Relaxed structures: Fm-3m Li3Sb(110) on P213 OsSi(110)

1 cell of Li3Sb(110) on 1 of OsSi(110), with [1-10] along [001]; the film is strained by +2.8% and +2.8% in the plane and −0.3% along its normal. The learned potential PET-MAD placed the film on the substrate, for up to three pairs of terminations. DFT then relaxed up to 6 Å on each side of the interface, with the rest of the substrate held and the rest of the film rigid, and the same atoms of each slab alone.

The interface (30 Li, 28 Os, 10 Sb and 28 Si atoms), relaxed in r2SCAN+rVV10:
96
Lattice="4.7442 0 0 0 6.7093 0 0 0 60.48" pbc="T T F"
Si 2.862 3.384 7.789
Si 1.909 0.673 8.416
Os 0.561 2.669 8.351
Os 4.227 0.17 9.124
Os 1.896 5.117 9.164
Si 4.352 4.556 9.748
Os 2.951 2.534 10.027
Si 0.427 1.802 10.566
Si 2.807 6.692 11.031
Si 1.981 3.993 11.646
Os 0.571 5.882 11.629
Os 1.798 1.683 12.487
Os 4.165 3.368 12.475
Si 4.335 1.099 13.297
Os 2.966 5.872 13.297
Si 0.409 5.032 13.875
Si 2.781 3.355 14.396
Si 1.963 0.578 14.974
Os 0.594 2.515 14.974
Os 4.15 0 15.814
Os 1.778 5.032 15.812
Os 2.966 2.517 16.651
Si 4.335 4.454 16.651
Si 0.409 1.677 17.23
Si 2.781 0 17.751
Si 1.963 3.933 18.329
Os 0.594 5.869 18.329
Os 1.778 1.677 19.166
Os 4.15 3.355 19.169
Si 4.335 1.099 20.006
Os 2.966 5.872 20.006
Si 0.409 5.032 20.584
Si 2.781 3.355 21.105
Si 1.963 0.578 21.683
Os 0.594 2.515 21.683
Os 4.15 0 22.523
Os 1.778 5.032 22.521
Os 2.966 2.517 23.361
Si 4.335 4.454 23.361
Si 0.409 1.677 23.939
Si 2.781 0 24.46
Si 1.963 3.933 25.038
Os 0.594 5.869 25.038
Os 1.791 1.67 25.852
Os 4.162 3.358 25.879
Si 4.351 1.052 26.678
Os 2.937 5.865 26.721
Si 0.422 5.056 27.323
Si 2.801 3.237 27.799
Os 0.596 2.449 28.341
Si 1.997 0.47 28.545
Os 1.877 4.868 29.244
Os 4.254 6.605 29.216
Si 4.349 4.352 29.893
Os 2.973 2.393 30.093
Si 0.518 1.579 30.555
Li 2.54 0.044 31.252
Sb 1.935 4.106 32.038
Li 0.03 6.045 32.002
Li 4.222 2.656 32.508
Li 2.119 5.925 34.335
Li 2.006 2.359 34.363
Sb 4.44 0.737 34.475
Li 4.483 4.38 34.538
Li 2.039 0.801 36.703
Li 4.412 2.474 36.702
Sb 2.04 4.156 36.703
Li 4.411 5.838 36.704
Sb 4.412 0.801 39.004
Li 2.039 2.483 39.005
Li 4.411 4.156 39.004
Li 2.04 5.829 39.003
Li 2.039 0.801 41.304
Li 4.412 2.474 41.303
Sb 2.04 4.156 41.304
Li 4.411 5.838 41.305
Sb 4.412 0.801 43.605
Li 2.039 2.483 43.606
Li 4.411 4.156 43.605
Li 2.04 5.829 43.604
Li 2.039 0.801 45.905
Li 4.412 2.474 45.904
Sb 2.04 4.156 45.905
Li 4.411 5.838 45.906
Sb 4.412 0.801 48.206
Li 2.039 2.483 48.207
Li 4.411 4.156 48.206
Li 2.04 5.829 48.205
Li 2.033 0.799 50.471
Li 4.412 2.403 50.469
Li 4.411 5.911 50.47
Sb 2.041 4.159 50.611
Li 4.422 4.154 52.475
Sb 4.42 0.806 52.754
Li 2.047 2.223 52.818
Li 2.047 6.089 52.813

The strained slab of Fm-3m Li3Sb(110) alone (30 Li and 10 Sb atoms), relaxed in r2SCAN+rVV10:
40
Lattice="4.7442 0 0 0 6.7093 0 0 0 34.56" pbc="T T F"
Li 4.401 2.675 6.891
Li 4.401 5.518 6.889
Sb 2.029 4.098 6.991
Li 2.03 0.738 7.244
Sb 4.4 0.742 9.124
Li 4.403 4.096 9.22
Li 2.029 2.502 9.258
Li 2.029 5.69 9.26
Li 2.021 0.741 11.529
Li 4.394 2.414 11.528
Sb 2.022 4.096 11.529
Li 4.393 5.777 11.53
Sb 4.394 0.741 13.829
Li 2.021 2.423 13.83
Li 4.393 4.096 13.829
Li 2.022 5.769 13.828
Li 2.021 0.741 16.13
Li 4.394 2.414 16.129
Sb 2.022 4.096 16.13
Li 4.393 5.777 16.131
Sb 4.394 0.741 18.43
Li 2.021 2.423 18.431
Li 4.393 4.096 18.43
Li 2.022 5.769 18.429
Li 2.021 0.741 20.73
Li 4.394 2.414 20.729
Sb 2.022 4.096 20.73
Li 4.393 5.777 20.731
Sb 4.394 0.741 23.031
Li 2.021 2.423 23.032
Li 4.393 4.096 23.031
Li 2.022 5.769 23.03
Li 2.015 0.739 25.296
Li 4.394 2.343 25.294
Li 4.393 5.851 25.296
Sb 2.023 4.099 25.436
Li 4.404 4.094 27.3
Sb 4.401 0.746 27.579
Li 2.029 2.163 27.644
Li 2.029 6.029 27.639
